Relaxed surfaces of Sc2S3 (Fddd)

Miller indices refer to the conventional cell with roughly a = 7.3 Å, b = 10.4 Å, c = 22.0 Å. A slab's termination, or an adsorbate's site, needn't be the most stable one. Unless it was free, the lattice is the bulk crystal's, which may come from another functional.

A (103) slab (48 S and 32 Sc atoms), relaxed in r2SCAN+rVV10:
80
Lattice="10.3674 0 0 0 15.6091 0 0 0 22.8528" pbc="T T F"
S 3.927 3.998 7.232
S 6.362 6.489 7.169
S 1.256 11.802 7.232
S 9.189 14.293 7.169
S 6.535 1.467 7.541
S 9.104 3.779 7.503
S 1.41 6.349 7.544
S 9.016 9.272 7.541
S 6.447 11.583 7.503
S 3.774 14.153 7.544
S 1.218 1.281 7.554
Sc 1.431 3.891 7.641
S 3.966 9.086 7.554
Sc 3.753 11.695 7.641
Sc 9.002 1.182 7.676
Sc 6.428 3.985 7.679
Sc 3.911 6.45 7.658
Sc 6.549 8.987 7.676
Sc 9.123 11.79 7.679
Sc 1.272 14.255 7.658
Sc 6.431 1.26 10.039
Sc 9.12 9.064 10.039
Sc 1.305 1.311 10.139
S 9.065 1.328 10.136
S 1.276 3.876 10.104
Sc 9.078 3.917 10.089
Sc 1.298 6.507 10.065
Sc 3.879 9.116 10.139
S 6.486 9.132 10.136
S 3.908 11.681 10.104
Sc 6.473 11.722 10.089
Sc 3.886 14.312 10.065
S 3.862 1.26 10.175
S 6.521 3.859 10.157
S 9.123 6.485 10.209
S 3.879 6.559 10.158
S 1.322 9.064 10.175
S 9.031 11.663 10.157
S 6.428 14.29 10.209
S 1.305 14.364 10.158
S 6.428 1.288 12.644
S 9.123 9.093 12.644
S 1.305 1.214 12.695
S 3.908 3.897 12.749
S 9.031 3.915 12.696
S 6.486 6.446 12.717
S 1.322 6.514 12.678
Sc 3.879 6.462 12.714
S 3.879 9.019 12.695
S 1.276 11.702 12.749
S 6.521 11.719 12.696
Sc 1.305 14.267 12.714
S 3.862 14.318 12.678
S 9.065 14.25 12.717
Sc 3.886 1.266 12.787
Sc 6.473 3.856 12.764
Sc 9.12 6.514 12.814
Sc 1.298 9.071 12.787
Sc 9.078 11.661 12.764
Sc 6.431 14.318 12.814
Sc 1.272 1.323 15.195
Sc 9.123 3.788 15.174
Sc 3.753 3.883 15.212
Sc 6.549 6.591 15.177
Sc 3.911 9.128 15.195
Sc 6.428 11.593 15.174
Sc 1.431 11.687 15.212
Sc 9.002 14.396 15.177
S 3.774 1.425 15.308
S 6.447 3.995 15.35
S 9.016 6.306 15.312
S 3.966 6.492 15.299
S 1.41 9.229 15.308
S 9.104 11.799 15.35
S 6.535 14.111 15.312
S 1.218 14.297 15.299
S 1.256 3.776 15.621
S 3.927 11.58 15.621
S 9.189 1.285 15.684
S 6.362 9.089 15.684

A (010) slab (24 S and 16 Sc atoms), relaxed in r2SCAN+rVV10:
40
Lattice="7.3729 0 0 -3.6864 11.0153 0 0 0 22.7533" pbc="T T F"
S 2.63 1.028 7.158
S 2.899 4.48 7.158
S 6.542 1.024 7.5
S -1.012 4.484 7.5
S -1.055 8.251 7.465
S 2.899 8.272 7.465
Sc 4.557 6.421 7.581
Sc -2.713 10.102 7.581
Sc 4.501 2.654 7.667
Sc 1.029 2.854 7.667
Sc 2.746 8.224 9.962
Sc -0.903 8.299 9.962
Sc 6.459 0.906 10.083
S 4.657 2.743 10.138
S 0.872 2.765 10.138
Sc -0.929 4.602 10.083
S 0.871 6.461 10.115
S 4.645 6.455 10.051
S -2.802 10.068 10.051
S 0.972 10.062 10.115
S 6.401 0.953 12.639
S -0.871 4.554 12.639
S -0.872 8.25 12.615
S 2.716 8.273 12.615
S 2.802 0.947 12.702
S 2.728 4.56 12.702
Sc 0.929 6.414 12.671
Sc 0.914 10.109 12.671
Sc 0.903 2.716 12.792
Sc 4.627 2.791 12.792
Sc -1.029 8.162 15.086
Sc 2.872 8.361 15.086
Sc 2.713 0.913 15.173
Sc 2.816 4.595 15.173
S 4.474 2.743 15.288
S 1.055 2.764 15.288
S 1.012 6.531 15.254
S 0.831 9.992 15.254
S 4.473 6.535 15.595
S -2.63 9.988 15.595

A (001) slab (12 S and 8 Sc atoms), relaxed in r2SCAN+rVV10:
20
Lattice="6.3608 0 0 -2.0879 6.0084 0 0 0 24.0919" pbc="T T F"
S 0.405 3.084 7.461
S 2.824 5.929 7.461
Sc -1.566 4.506 7.73
Sc -0.522 1.502 9.231
Sc 1.614 4.506 9.188
S 3.748 3.011 9.339
S -0.519 6.001 9.339
S 0.537 3.063 11.059
S 2.692 5.949 11.059
Sc -1.566 4.506 11.236
Sc 1.614 4.506 12.856
S 3.717 3.063 13.033
S -0.488 5.949 13.033
S 0.567 3.011 14.752
S 2.662 6.001 14.752
Sc 2.658 1.502 14.861
Sc -1.566 4.506 14.904
Sc 1.614 4.506 16.362
S 3.585 3.084 16.631
S -0.356 5.929 16.631

A (315) slab (60 S and 40 Sc atoms), relaxed in r2SCAN+rVV10:
100
Lattice="14.2326 0 0 -6.659 14.0736 0 0 0 25.4591" pbc="T T F"
S 10.315 3.067 7.203
S 4.056 0.441 7.771
S -5.937 12.598 8.015
S 6.02 4.72 8.103
Sc 0.745 7.284 8.105
Sc 8.443 4.087 8.187
S 4.904 11.038 8.175
S 1.639 9.458 8.323
S -1.498 7.867 8.382
Sc 1.607 0.789 8.59
Sc 4.69 2.644 8.616
S 13.457 1.564 8.731
S 9.105 6.353 8.681
Sc 5.995 13.265 8.777
Sc 2.748 11.874 8.989
S 10.295 0.025 9.129
S 2.426 3.199 9.125
Sc -0.781 10.195 9.188
Sc 11.171 2.365 9.344
Sc 6.805 6.898 9.413
S -3.008 11.116 9.505
S 0.258 12.472 9.479
S 7.758 9.307 9.834
Sc -2.124 13.404 10.036
S 4.495 7.813 10.115
S 1.17 6.375 10.244
S -2.16 4.757 10.31
Sc -5.347 11.682 10.253
S 8.862 3.181 10.452
Sc 5.462 10.175 10.471
S 5.356 1.707 10.785
Sc -1.288 7.087 10.848
S 2.194 0.003 10.873
Sc 2.179 8.674 10.919
Sc 9.716 5.541 10.995
S 6.507 12.442 11.076
S 3.063 10.998 11.274
Sc 2.958 2.42 11.471
S -0.213 9.447 11.453
S -3.571 7.845 11.599
S 7.302 6.306 11.741
Sc 0.678 11.868 12.003
S 3.96 4.769 12.065
S 11.558 1.695 12.221
S 0.706 3.236 12.257
Sc 8.28 8.657 12.269
S 8.247 0.112 12.515
Sc 4.962 7.087 12.587
S -1.614 12.685 12.615
Sc -1.706 3.974 12.66
Sc 1.663 5.574 12.799
S -5.089 10.937 12.844
Sc 9.227 2.461 12.872
S 5.942 9.436 12.944
Sc 5.909 0.891 13.19
S -0.749 6.312 13.202
S 2.631 7.853 13.238
S 10.23 4.779 13.394
Sc 6.852 11.754 13.456
S 6.888 3.242 13.718
S 3.528 1.703 13.86
S 0.17 0.101 14.006
Sc -3.001 7.128 13.988
S 4.467 12.623 14.185
S 1.023 11.18 14.383
Sc 12.01 0.874 14.54
Sc 4.473 4.007 14.464
Sc 1.244 2.461 14.612
S -2.237 9.545 14.586
S 8.833 7.841 14.674
S 5.328 6.367 15.008
Sc 2.068 13.447 14.988
S 2.116 4.791 15.149
S -1.214 3.173 15.215
Sc -1.355 11.939 15.206
S 9.694 1.735 15.344
Sc -4.578 10.218 15.423
S 6.431 0.241 15.625
Sc 7.384 2.65 16.046
S 7.272 11.15 15.98
S -3.694 12.505 15.955
Sc 3.018 7.183 16.115
S -2.469 6.349 16.334
S 3.895 9.522 16.33
Sc -5.921 13.426 16.271
Sc 4.782 11.747 16.47
S 0.733 7.984 16.728
Sc 1.535 10.356 16.682
S 5.084 3.195 16.778
Sc 9.499 6.904 16.843
Sc -1.651 8.758 16.869
S 12.55 0.09 17.136
S 1.455 1.681 17.077
Sc 5.746 5.461 17.272
S 2.626 12.583 17.284
Sc -0.788 2.264 17.354
S 8.169 4.828 17.356
S -0.766 11.023 17.444
S -4.1 9.107 17.688
S 3.874 6.481 18.256

A (102) slab (48 S and 32 Sc atoms), relaxed in r2SCAN+rVV10:
80
Lattice="10.3674 0 0 5.1837 13.255 0 0 0 26.7896" pbc="T T F"
S 9.304 5.327 7
S 3.65 5.614 7.489
Sc 11.54 5.371 7.771
S 1.319 2.987 7.972
S 6.436 3.092 8.026
Sc 9.103 3.197 8.102
Sc 3.804 3.224 8.176
S 8.982 0.706 8.582
S 3.956 0.695 8.655
S 11.503 11.353 8.653
Sc 6.526 0.623 8.761
S 6.581 11.325 9.136
Sc 9.065 11.439 9.237
S 9.11 8.947 9.292
S 3.894 8.904 9.54
Sc 6.625 8.933 9.656
Sc 11.586 9.117 9.704
Sc 3.863 6.39 9.909
S 11.652 6.547 9.998
S 6.435 6.363 10.051
Sc 6.491 3.805 10.522
S 9.034 3.705 10.572
S 3.932 3.785 10.569
Sc 9.105 1.161 11.03
S 6.481 1.281 11.143
S 1.321 1.199 11.184
Sc 3.889 1.283 11.183
Sc 6.486 11.931 11.6
S 14.301 11.932 11.727
S 9.069 12.02 11.673
Sc 3.897 9.374 12.071
S 6.461 9.355 12.087
S 11.703 9.348 12.156
S 3.875 6.86 12.48
Sc 6.474 6.833 12.581
S 9.063 6.797 12.649
Sc 11.656 6.767 12.574
S 6.519 4.337 13.064
Sc 9.081 4.272 13.104
S 11.621 4.292 13.201
S 9.113 1.713 13.589
Sc 1.286 1.733 13.686
S 3.848 1.668 13.725
S 6.488 12.464 14.141
Sc 9.077 12.427 14.208
Sc 14.262 12.493 14.216
S 11.676 12.4 14.309
S 14.215 9.912 14.634
S 9.09 9.905 14.702
Sc 11.654 9.886 14.719
S 6.482 7.24 15.117
S 11.617 7.328 15.063
Sc 9.065 7.329 15.19
S 3.886 4.724 15.646
Sc 6.478 4.722 15.606
S 9.047 4.807 15.605
Sc 11.629 4.844 15.759
S 6.436 2.22 16.22
S 1.333 2.3 16.218
Sc 3.876 2.2 16.268
S 9.116 12.897 16.739
S 14.267 12.713 16.792
Sc 11.689 12.87 16.881
Sc 14.333 10.143 17.086
Sc 8.926 10.327 17.134
S 11.657 10.356 17.249
S 6.441 10.313 17.498
Sc 6.486 7.821 17.553
S 8.97 7.935 17.653
Sc 3.841 5.382 18.029
S 6.412 5.31 18.135
S 4.048 7.907 18.137
S 11.753 5.299 18.208
Sc 6.563 2.781 18.614
Sc 1.264 2.808 18.687
S 3.931 2.913 18.764
S 9.048 3.018 18.817
Sc 9.195 0.634 19.019
S 6.718 0.391 19.3
S 1.064 0.678 19.79

A (112) slab (48 S and 32 Sc atoms), relaxed in r2SCAN+rVV10 with the first 32 atoms held:
80
Lattice="6.3608 0 0 -2.185 25.0948 0 0 0 25.366" pbc="T T F"
S 3.752 14.925 10.842
S 2.77 8.609 10.919
S -1.629 21.177 10.882
S 1.662 2.314 10.958
Sc 2.731 0.015 11.34
Sc 3.775 6.289 11.34
Sc 4.819 12.652 11.389
Sc -0.498 18.925 11.389
S -0.536 10.331 11.81
S 0.571 16.627 11.77
S 1.677 22.859 11.847
S 4.843 4.016 11.887
Sc 5.912 1.677 12.246
Sc 2.683 20.498 12.246
S 3.717 18.184 12.641
S -1.6 24.458 12.641
S 1.697 5.591 12.725
S 2.741 11.865 12.725
Sc 2.731 3.278 13.12
Sc 3.775 9.551 13.12
S 3.8 0.939 13.479
S 4.781 7.191 13.519
S -0.474 13.423 13.596
S 0.633 19.718 13.556
Sc 5.912 4.939 14.026
Sc 0.595 11.124 13.977
Sc 1.639 17.398 13.977
Sc 2.683 23.76 14.026
S 0.62 2.641 14.408
S 3.688 21.44 14.447
S 1.726 8.873 14.484
S 2.706 15.125 14.524
S 3.733 8.116 7.419
S 4.823 14.437 7.387
S 5.911 3.746 7.714
Sc 4.654 5.793 8.076
S 0.439 9.997 8.081
Sc -0.597 12.249 8.075
S 3.025 22.468 8.168
S 1.675 16.229 8.319
Sc 2.787 14.083 8.804
Sc 0.401 1.788 8.919
Sc 1.754 7.805 8.851
Sc 3.619 20.362 8.878
S -0.613 24.667 9.093
S 3.732 11.661 9.225
S -1.567 18.021 9.185
S 2.599 5.453 9.258
Sc 4.846 9.224 9.443
Sc -0.46 15.663 9.428
S -0.471 6.969 9.904
S 0.554 13.31 9.951
S 4.83 0.814 10.06
S 1.611 19.565 10.067
Sc 3.782 23.581 10.252
Sc 2.666 17.253 10.444
Sc 3.792 12.797 14.922
Sc 2.676 6.469 15.114
S 3.813 4.141 15.306
S 4.847 10.485 15.299
S -0.457 16.74 15.415
S 0.568 23.08 15.462
Sc 0.557 14.387 15.938
Sc 1.612 20.825 15.923
S 2.726 18.389 16.141
S 3.859 24.596 16.108
S 1.664 12.028 16.181
S 0.71 5.383 16.273
Sc 1.881 3.167 16.447
Sc 2.839 9.688 16.488
Sc -1.657 22.245 16.515
Sc 3.671 15.967 16.562
S 4.783 13.821 17.047
S 3.433 7.582 17.198
Sc 0.694 17.801 17.291
S -0.342 20.052 17.285
Sc 1.804 24.256 17.29
S 2.732 1.208 17.652
S 2.725 21.933 17.947
S 1.635 15.613 17.979

A (113) slab (36 S and 24 Sc atoms), relaxed in r2SCAN+rVV10:
60
Lattice="6.3608 0 0 -0.0485 14.2325 0 0 0 27.7617" pbc="T T F"
S 0.904 5.212 6.969
S 5.779 9.763 7.453
S 3.713 14.172 7.469
Sc 0.148 7.333 7.722
Sc 4.489 11.84 7.821
Sc 5.879 4.161 8.627
S 2.368 11.197 8.583
S 0.571 1.678 8.652
S 4.642 6.336 8.836
Sc 1.683 13.585 8.792
Sc 4.816 0.742 9.693
S 5.847 12.591 9.732
S 3.762 3.061 9.793
S 1.44 7.853 9.812
Sc 0.423 10.191 9.809
S 0.493 4.497 10.932
Sc 1.619 2.214 10.969
Sc 5.744 6.866 11.023
S 2.66 14.106 10.958
S 4.73 9.226 11.06
S 5.831 1.219 12.035
Sc 4.787 3.546 12.125
Sc 2.591 8.245 12.121
S 1.536 10.56 12.138
S 3.715 5.919 12.233
Sc 3.786 0.2 13.26
S 2.74 2.546 13.263
S 0.462 7.368 13.308
Sc 5.809 9.712 13.332
S 4.771 12.093 13.372
S 3.677 8.763 14.39
Sc 2.64 11.143 14.429
S 5.757 4.077 14.499
Sc 4.712 6.423 14.502
S 1.626 13.487 14.454
S 4.782 0.704 15.529
Sc 3.711 3.077 15.637
S 0.552 10.296 15.624
Sc 5.857 12.61 15.64
S 2.666 5.404 15.727
S 3.719 11.63 16.702
Sc 2.705 13.99 16.739
S 1.643 2.126 16.83
Sc 0.518 4.408 16.793
S 5.789 6.75 16.804
S 0.648 13.002 17.949
S 4.735 3.562 17.969
S 2.602 8.265 18.03
Sc 1.665 10.664 17.953
Sc 3.682 5.881 18.069
S 3.855 0.287 18.926
Sc 0.405 7.27 18.969
Sc 2.618 2.462 19.134
S 1.566 4.945 19.11
S 6.081 9.658 19.179
Sc 3.96 9.016 19.941
Sc 1.939 13.522 20.04
S 4.735 6.683 20.292
S 2.669 11.092 20.309
S 1.232 1.411 20.793
